Relaxed point defects in ScAl3N4 (Cm)

Each is one defect in a periodic cell, named by the atoms that it adds and removes. Nearby atoms may have rearranged, and its site needn't be the most stable one. Unless it was free, the lattice is the bulk crystal's, which may come from another functional.

Si in place of one N atom (Al27N35Sc9Si, charge -1), loosely relaxed in r2SCAN:
72
Lattice="0 -9.616 0 8.8604 0 4.8886 -8.485 -4.808 4.9066" pbc="T T T"
N -0.085 -7.918 1.215
N -0.085 -1.699 1.213
N 0.029 -4.809 1.256
Al 1.561 -7.8 2.1
Al 1.72 -4.808 2.057
Al 1.561 -1.816 2.1
Al -1.443 -11.235 2.441
Al -1.444 -7.998 2.44
Al -1.424 -4.809 2.416
N -1.297 -9.616 3.418
N 4.508 -4.81 3.4
N 4.676 -7.967 3.484
N -1.349 -6.394 3.46
N -1.348 -3.224 3.46
N 4.676 -1.652 3.485
N -4.524 -6.451 3.754
N -4.523 -3.162 3.753
N -4.538 -9.615 3.873
N 1.155 -7.953 3.944
N 1.205 -4.808 3.914
N 1.153 -1.663 3.944
N 7.159 0 3.949
Al -5.423 -4.808 4.06
Al -5.441 -11.223 4.399
Al 0.316 -9.616 4.405
Al -5.44 -8.008 4.399
Al 6.132 -4.808 4.38
Al 6.265 -8.005 4.475
Al 0.27 -6.387 4.464
Al 0.268 -3.229 4.462
Al 6.265 -1.611 4.476
Sc 3.077 -8.038 4.78
Sc 3.075 -1.577 4.78
Sc -2.732 -9.617 4.895
Sc -2.797 -6.362 4.942
Sc 3.059 -4.808 4.873
Sc -2.798 -3.257 4.942
Sc -8.237 -4.809 5.023
N 3.145 -6.457 6.027
N 3.145 -3.16 6.027
N -2.665 -11.228 6.105
N 3.122 -9.616 6.052
N -2.665 -8.007 6.106
N -2.413 -4.81 6.168
N 5.769 -11.198 6.347
N -0.037 -9.615 6.337
N 5.769 -8.033 6.346
Si -5.74 -4.807 6.328
N 5.749 -4.808 6.297
N 0.001 -12.785 6.363
N -5.82 -11.149 6.367
N -5.819 -8.083 6.368
N 0.002 -6.447 6.364
Al 4.834 -6.451 6.84
Al 4.834 -3.165 6.839
Al -0.967 -11.219 6.92
Al 4.803 -9.616 6.901
Al -0.968 -8.013 6.921
Al -0.78 -4.808 7.019
Al 1.712 -6.464 7.215
Al 1.711 -3.153 7.215
Al -4.075 -11.231 7.313
Al 1.701 -9.617 7.251
Al -4.075 -8.004 7.313
Al -3.7 -4.81 7.481
N 1.76 -4.809 8.099
N 1.818 -11.209 8.279
N 1.819 -8.024 8.279
N -1.414 -11.185 8.776
N -1.414 -8.047 8.777
Sc 0.378 -11.175 9.767
Sc 0.378 -8.058 9.766

Si in place of one N atom (Al27N35Sc9Si, charge +1), loosely relaxed in r2SCAN:
72
Lattice="0 -9.616 0 8.8604 0 4.8886 -8.485 -4.808 4.9066" pbc="T T T"
Sc 0.286 -9.617 0.169
N -0.004 -7.968 1.255
N 0.041 -4.808 1.27
N -0.004 -1.65 1.254
Al 1.662 -7.792 2.123
Al 1.735 -4.806 2.068
Al 1.661 -1.822 2.124
Al -1.428 -4.809 2.413
Al -1.403 -11.231 2.476
Al -1.405 -8.002 2.473
Al 5.163 -9.618 2.897
N -1.295 -9.615 3.443
N 4.538 -4.809 3.4
N 4.693 -7.941 3.531
N -1.364 -6.376 3.473
N -1.365 -3.242 3.475
N 4.695 -1.679 3.534
N -4.586 -6.452 3.734
N -4.587 -3.16 3.732
N -4.518 -9.614 3.878
N 1.157 -7.954 3.943
N 1.22 -4.808 3.918
N 1.153 -1.662 3.942
Al -5.501 -4.807 3.99
Al -5.446 -11.196 4.392
Al 0.315 -9.615 4.42
Al -5.445 -8.033 4.392
Al 0.267 -6.38 4.441
Al 6.154 -4.808 4.393
Al 0.266 -3.238 4.441
Al 6.27 -7.919 4.529
Al 6.272 -1.698 4.532
Sc 3.072 -8.048 4.787
Sc 3.069 -1.567 4.785
Sc -2.874 -12.865 4.912
Sc -8.448 -11.182 4.915
Sc -2.721 -9.617 4.92
Sc -8.447 -8.051 4.914
Sc -2.872 -6.368 4.912
Sc 3.078 -4.808 4.865
N 3.153 -6.458 6.022
N -3.698 -4.81 6.026
N 3.153 -3.157 6.021
N -2.666 -11.264 6.106
N 3.137 -9.617 6.068
N -2.666 -7.971 6.105
N -0.033 -12.792 6.345
N -0.046 -9.616 6.339
N -0.035 -6.441 6.344
Si -5.53 -4.807 6.325
N 5.749 -4.808 6.299
N -5.795 -11.136 6.36
N -5.794 -8.093 6.361
N 5.809 -8.027 6.37
N 5.813 -1.588 6.372
Al 4.843 -6.451 6.833
Al 4.843 -3.164 6.832
Al -0.975 -11.214 6.928
Al 4.828 -9.616 6.912
Al -0.976 -8.018 6.928
Al 1.737 -12.688 7.179
Al 1.689 -9.616 7.246
Al 1.737 -6.543 7.178
Al -0.258 -4.809 7.227
Al -4.063 -11.225 7.321
Al -4.062 -8.008 7.322
N 1.594 -4.808 8.021
N 1.805 -11.192 8.282
N 1.807 -8.039 8.282
N -1.465 -4.809 8.699
N -1.374 -11.179 8.795
N -1.373 -8.054 8.796

Si in place of one N atom (Al27N35Sc9Si, charge +3), relaxed in r2SCAN:
72
Lattice="0 -9.616 0 8.8604 0 4.8886 -8.485 -4.808 4.9066" pbc="T T T"
Sc 0.019 -6.383 0.028
Sc 0.02 -3.232 0.027
N 0.005 -7.977 1.242
N 0.004 -1.639 1.242
N 0.082 -4.807 1.27
Al 1.71 -7.99 2.044
Al 1.775 -4.807 2.043
Al 1.709 -1.624 2.044
Al -1.346 -4.808 2.432
Al -1.368 -11.199 2.46
Al -1.368 -8.034 2.458
N 4.627 -8.005 3.445
N 4.507 -4.808 3.42
N 4.625 -1.608 3.445
N -1.224 -9.616 3.462
N -1.343 -6.405 3.451
N -1.343 -3.211 3.452
N -4.543 -9.615 3.904
N 7.015 -9.616 3.898
N 1.33 -7.999 3.914
N 7.072 -6.378 3.905
N 1.253 -4.806 3.909
N 7.071 -3.236 3.905
N 1.329 -1.614 3.913
N -4.595 -6.189 3.965
N -4.596 -3.424 3.966
Al -5.441 -11.247 4.444
Al 0.404 -9.615 4.445
Al -5.44 -7.983 4.443
Al 0.341 -6.435 4.356
Al 6.141 -4.807 4.419
Al 0.341 -3.178 4.357
Al 6.236 -7.958 4.502
Al 6.236 -1.656 4.502
Sc -2.707 -9.615 4.89
Sc 3.174 -7.971 4.922
Sc 3.073 -4.808 4.87
Sc 3.171 -1.646 4.922
Sc -8.281 -4.808 4.997
Sc -2.505 -6.262 5.168
Si -4.753 -4.806 5.182
Sc -2.505 -3.351 5.167
N -2.667 -11.231 6.115
N 3.147 -9.617 6.082
N -2.668 -7.999 6.115
N -6.161 -4.808 6.138
N -0.101 -12.721 6.248
N -0.101 -6.509 6.249
N 3.21 -6.295 6.307
N 3.212 -3.323 6.309
N -5.79 -11.237 6.361
N 5.784 -11.193 6.394
N -0.003 -9.615 6.363
N -5.79 -7.993 6.36
N 5.784 -8.037 6.394
N 5.805 -4.807 6.376
Al -0.989 -11.151 6.949
Al -0.989 -8.079 6.949
Al 4.817 -9.616 6.955
Al 5.033 -6.45 6.995
Al 5.034 -3.164 6.997
Al -0.593 -4.808 7.063
Al 1.533 -12.654 7.185
Al 1.533 -6.577 7.185
Al -4.08 -11.231 7.308
Al 1.715 -9.617 7.294
Al -4.08 -8.001 7.307
Al -3.284 -4.806 7.581
Al 3.251 -4.808 7.706
N 1.412 -4.807 7.929
N 1.82 -11.214 8.306
N 1.82 -8.018 8.304

Si in place of one N atom (Al27N35Sc9Si, charge +2, atomic moments summing to 0.5 μB), loosely relaxed in r2SCAN:
72
Lattice="0 -9.616 0 8.8604 0 4.8886 -8.485 -4.808 4.9066" pbc="T T T"
Sc 0.131 -9.62 0.089
N 0.02 -8.001 1.24
N 0.019 -1.624 1.239
N 0.057 -4.811 1.253
Al 1.743 -4.811 2.059
Al 1.622 -7.807 2.155
Al 1.62 -1.816 2.152
Al -1.419 -4.812 2.395
Al -1.4 -11.227 2.463
Al -1.401 -8.013 2.461
Al 5.164 -9.62 2.908
N -1.292 -9.619 3.437
N -1.349 -6.385 3.448
N 4.53 -4.813 3.381
N -1.35 -3.24 3.45
N 4.665 -7.948 3.52
N 4.666 -1.675 3.523
N -4.579 -6.453 3.732
N -4.582 -3.171 3.731
N 1.172 -11.266 3.947
N -4.522 -9.62 3.884
Al -5.523 -4.814 3.909
N 1.227 -4.811 3.904
N 1.174 -7.971 3.95
Al -5.446 -11.209 4.375
Al 0.31 -9.618 4.429
Al -5.443 -8.031 4.375
Al 0.273 -6.384 4.425
Al 6.148 -4.81 4.38
Al 0.273 -3.239 4.426
Al 6.241 -7.904 4.516
Al 6.241 -1.72 4.521
Sc 3.081 -8.049 4.819
Sc 3.078 -1.576 4.817
Sc -8.451 -11.188 4.904
Sc -2.721 -9.62 4.918
Sc -8.451 -8.05 4.902
Sc -2.851 -6.377 4.889
Sc 3.082 -4.81 4.858
Sc -2.853 -3.248 4.891
N 3.152 -6.449 6.033
N -3.659 -4.814 6.032
N 3.153 -3.174 6.034
N -2.668 -11.273 6.095
N 3.14 -9.622 6.083
N -2.669 -7.968 6.095
Si -5.437 -4.807 6.241
N -0.043 -12.793 6.323
N -0.049 -9.619 6.338
N -0.046 -6.446 6.321
N 5.754 -4.812 6.288
N -5.799 -11.196 6.358
N -5.798 -8.041 6.358
N 5.813 -8.032 6.357
N 5.814 -1.591 6.363
Al 4.851 -6.452 6.83
Al 4.852 -3.173 6.83
Al -0.98 -11.215 6.918
Al 4.831 -9.619 6.918
Al -0.982 -8.024 6.918
Al 1.717 -12.688 7.167
Al 1.685 -9.62 7.25
Al 1.715 -6.551 7.164
Al -0.285 -4.812 7.183
Al -4.06 -11.233 7.313
Al -4.059 -8.007 7.314
N 1.561 -4.812 8.011
N 1.799 -11.201 8.279
N 1.801 -8.038 8.278
N -1.484 -4.813 8.684
N -1.381 -11.183 8.787
N -1.38 -8.053 8.786

Si in place of one N atom (Al27N35Sc9Si, atomic moments summing to 0.7 μB), loosely relaxed in r2SCAN:
72
Lattice="0 -9.616 0 8.8604 0 4.8886 -8.485 -4.808 4.9066" pbc="T T T"
Sc -0.027 -9.615 0.076
N 0.046 -7.95 1.236
N 0.061 -4.808 1.173
N 0.046 -1.666 1.233
Al 1.737 -4.807 2.015
Al 1.742 -7.998 2.083
Al 1.741 -1.615 2.081
Al -1.537 -7.709 2.212
Al -1.536 -1.91 2.209
Al -1.365 -4.808 2.36
Si -1.214 -9.619 3.346
N 4.508 -1.585 3.349
N 4.508 -8.027 3.35
N -1.258 -6.32 3.39
N 4.499 -4.806 3.401
N -1.257 -3.297 3.39
N -4.607 -9.613 3.879
N -4.516 -6.391 3.906
N 7.038 -6.406 3.885
N 1.243 -4.806 3.86
N -4.516 -3.219 3.906
N 7.039 -3.205 3.885
N 1.382 -7.976 3.96
N 1.382 -1.636 3.959
Al 6.116 -8.001 4.323
Al 6.116 -1.61 4.321
Al -5.443 -11.249 4.419
Al -5.443 -7.978 4.418
Al 0.365 -6.417 4.394
Al -5.456 -4.806 4.433
Al 6.121 -4.806 4.395
Al 0.365 -3.196 4.394
Al 0.658 -9.614 4.69
Sc -2.668 -12.798 4.888
Sc -2.668 -6.426 4.889
Sc 3.037 -4.807 4.864
Sc -2.876 -9.613 5.019
Sc 3.213 -7.975 4.954
Sc 3.213 -1.639 4.952
N 3.136 -9.616 6.117
N 3.087 -6.352 6.138
N -2.657 -4.805 6.095
N 3.087 -3.262 6.138
N -2.647 -11.23 6.167
N -2.648 -7.997 6.166
N 5.63 -7.922 6.213
N 5.63 -1.691 6.212
N -5.803 -11.215 6.346
N -5.804 -8.013 6.345
N -0.042 -6.407 6.328
N 5.76 -4.806 6.328
N -0.042 -3.202 6.328
N -5.853 -4.806 6.353
N 0.063 -9.612 6.502
Al -0.947 -11.204 6.939
Al 4.878 -9.615 6.942
Al -0.947 -8.021 6.939
Al 4.755 -6.346 6.929
Al -0.974 -4.805 6.923
Al 4.755 -3.267 6.929
Al -4.104 -11.226 7.303
Al -4.105 -8.003 7.304
Al 1.658 -6.385 7.296
Al -4.111 -4.805 7.252
Al 1.658 -3.226 7.296
Al 1.782 -9.615 7.372
N 1.833 -11.251 8.304
N 1.834 -7.977 8.302
N 1.758 -4.806 8.347
N -1.444 -14.421 8.789
Sc 0.398 -8.02 9.748
Sc 0.395 -11.211 9.751
